Relaxed crystal structures

ReBr4 (C2/m), relaxed in r2SCAN+rVV10:
{"group": "C2/m", "cell": {"a": 12.274, "b": 6.754, "c": 8.474, "beta": 130.45}, "sites": [["Re", "4g", 0, 0.2046, 0], ["Br", "4i", 0.2191, 0, 0.186], ["Br", "4i", 0.3189, 0, 0.845], ["Br", "8j", 0.0221, 0.2373, 0.3079]]}

Cu2ReBr6 (P-3), relaxed in r2SCAN+rVV10:
{"group": "P-3", "cell": {"a": 6.538, "c": 6.174}, "sites": [["Re", "1a", 0, 0, 0], ["Cu", "2d", "1/3", "2/3", 0.8014], ["Br", "6g", 0.3033, 0.9811, 0.239]]}

ReI3 (P21/m), relaxed in r2SCAN+rVV10:
{"group": "P2_1/m", "cell": {"a": 9.31, "b": 11.365, "c": 8.827, "beta": 109.68}, "sites": [["Re", "2e", 0.636, 0.25, 0.8257], ["Re", "4f", 0.8616, 0.1411, 0.8304], ["I", "2e", 0.1306, 0.25, 0.8455], ["I", "4f", 0.6132, 0.0082, 0.8281], ["I", "2e", 0.6068, 0.25, 0.1091], ["I", "2e", 0.4367, 0.25, 0.5387], ["I", "4f", 0.9832, 0.0907, 0.1536], ["I", "4f", 0.8053, 0.0899, 0.5243]]}

ReBr3 (P21/m), relaxed in r2SCAN+rVV10:
{"group": "P2_1/m", "cell": {"a": 8.638, "b": 10.697, "c": 8.169, "beta": 110.36}, "sites": [["Re", "2e", 0.6204, 0.25, 0.8159], ["Re", "4f", 0.8632, 0.1358, 0.8264], ["Br", "2e", 0.1305, 0.25, 0.849], ["Br", "4f", 0.6085, 0.0112, 0.8167], ["Br", "2e", 0.5976, 0.25, 0.0995], ["Br", "2e", 0.4293, 0.25, 0.524], ["Br", "4f", 0.9787, 0.092, 0.1521], ["Br", "4f", 0.8081, 0.0923, 0.5211]]}

Cu2ReCl6 (P-3), relaxed in r2SCAN:
{"group": "P-3", "cell": {"a": 6.277, "c": 6.046}, "sites": [["Re", "1a", 0, 0, 0], ["Cu", "2d", "1/3", "2/3", 0.7967], ["Cl", "6g", 0.3027, 0.9914, 0.2294]]}

AgCuReCl6 (P21), relaxed in r2SCAN+rVV10:
{"group": "P2_1", "cell": {"a": 6.489, "b": 11.109, "c": 6.088, "beta": 112.6}, "sites": [["Re", "2a", 0.7486, 0, 0.0068], ["Cu", "2a", 0.8596, 0.3321, 0.3206], ["Ag", "2a", 0.7404, 0.6664, 1.0158], ["Cl", "2a", 0.5341, -0.0069, 0.2343], ["Cl", "2a", 0.9888, 0.1493, 0.2609], ["Cl", "2a", 0.9959, 0.8492, 0.2535], ["Cl", "2a", 0.9717, -0.0061, 0.7691], ["Cl", "2a", 0.5382, 0.151, 0.7545], ["Cl", "2a", 0.5118, 0.8511, 0.7446]]}

Cu2ReCl6 (P-1), relaxed in r2SCAN+rVV10:
{"group": "P-1", "cell": {"a": 6.21, "b": 6.191, "c": 6.093, "alpha": 81.89, "beta": 111.34, "gamma": 120.51}, "sites": [["Re", "1a", 0, 0, 0], ["Cu", "2i", 0.4482, 0.6966, 0.3107], ["Cl", "2i", 0.7846, 0.0329, 0.2317], ["Cl", "2i", 0.4138, 0.3189, 0.2526], ["Cl", "2i", 0.0638, 0.6883, 0.2406]]}

WRe2I9 (P21/m), relaxed in r2SCAN+rVV10:
{"group": "P2_1/m", "cell": {"a": 9.372, "b": 11.4, "c": 8.829, "beta": 113.24}, "sites": [["W", "2e", 0.6179, 0.25, 0.7939], ["Re", "4f", 0.8562, 0.1411, 0.8188], ["I", "2e", 0.1311, 0.25, 0.8574], ["I", "4f", 0.6066, 0.0082, 0.8021], ["I", "2e", 0.588, 0.25, 0.079], ["I", "2e", 0.3992, 0.25, 0.4965], ["I", "4f", 0.9799, 0.0911, 0.151], ["I", "4f", 0.8033, 0.0901, 0.5095]]}

OsRe2I9 (P21/m), relaxed in r2SCAN+rVV10:
{"group": "P2_1/m", "cell": {"a": 9.307, "b": 11.295, "c": 8.787, "beta": 109.8}, "sites": [["Os", "2e", 0.6313, 0.25, 0.8244], ["Re", "4f", 0.8625, 0.1396, 0.827], ["I", "2e", 0.1284, 0.25, 0.8422], ["I", "4f", 0.6128, 0.0116, 0.8267], ["I", "2e", 0.6047, 0.25, 0.1092], ["I", "2e", 0.4374, 0.25, 0.5344], ["I", "4f", 0.9847, 0.0899, 0.1547], ["I", "4f", 0.8043, 0.0879, 0.519]]}

Cu2ReCl6 (C2/c), relaxed in r2SCAN:
{"group": "C2/c", "cell": {"a": 6.327, "b": 10.816, "c": 12.58, "beta": 111.37}, "sites": [["Re", "4a", 0, 0, 0], ["Cu", "8f", 0.5817, 0.8372, 0.1189], ["Cl", "8f", 0.2395, 0.1535, 0.1178], ["Cl", "8f", 0.773, 0.0081, 0.1136], ["Cl", "8f", 0.2311, 0.8451, 0.1232]]}

Re3I5Cl4 (P21/m), relaxed in r2SCAN:
{"group": "P2_1/m", "cell": {"a": 10.094, "b": 10.418, "c": 8.524, "beta": 104.57}, "sites": [["Re", "2e", 0.6789, 0.25, 0.8713], ["Re", "4f", 0.8812, 0.1324, 0.8528], ["I", "2e", 0.1172, 0.25, 0.8254], ["I", "4f", 0.6588, 0.986, 0.8713], ["I", "2e", 0.6602, 0.25, 0.1702], ["I", "2e", 0.5063, 0.25, 0.5896], ["Cl", "4f", 0.9818, 0.0921, 0.1344], ["Cl", "4f", 0.8355, 0.0881, 0.5836]]}

Re2TcI9 (P21/m), relaxed in r2SCAN+rVV10:
{"group": "P2_1/m", "cell": {"a": 9.296, "b": 11.334, "c": 8.816, "beta": 109.65}, "sites": [["Tc", "2e", 0.6357, 0.25, 0.8259], ["Re", "4f", 0.861, 0.1413, 0.8298], ["I", "2e", 0.1309, 0.25, 0.8455], ["I", "4f", 0.6141, 0.008, 0.8285], ["I", "2e", 0.6065, 0.25, 0.1099], ["I", "2e", 0.4373, 0.25, 0.538], ["I", "4f", 0.9836, 0.0913, 0.1534], ["I", "4f", 0.8055, 0.0904, 0.5244]]}

ReI3 (C2/m), relaxed in r2SCAN+rVV10:
{"group": "C2/m", "cell": {"a": 15.554, "b": 11.4, "c": 10.292, "beta": 100.91}, "sites": [["Re", "4i", 0.3321, 0, 0.3115], ["Re", "8j", 0.2303, 0.1084, 0.1468], ["I", "4i", 0.1173, 0, 0.9458], ["I", "8j", 0.3423, 0.2409, 0.3299], ["I", "4i", 0.4888, 0, 0.26], ["I", "4i", 0.2749, 0, 0.5318], ["I", "8j", 0.3375, 0.1613, 0.9716], ["I", "8j", 0.0998, 0.1594, 0.2707]]}

ReI3 (Pmmn), relaxed in r2SCAN+rVV10:
{"group": "Pmmn", "origin": 2, "cell": {"a": 12.334, "b": 6.128, "c": 7.169}, "sites": [["Re", "4e", 0.25, 0.0453, 0.2632], ["I", "2a", 0.25, 0.25, 0.6014], ["I", "4f", 0.4208, 0.25, 0.0961], ["I", "2b", 0.25, 0.75, 0.9668], ["I", "4f", 0.3987, 0.75, 0.4116]]}
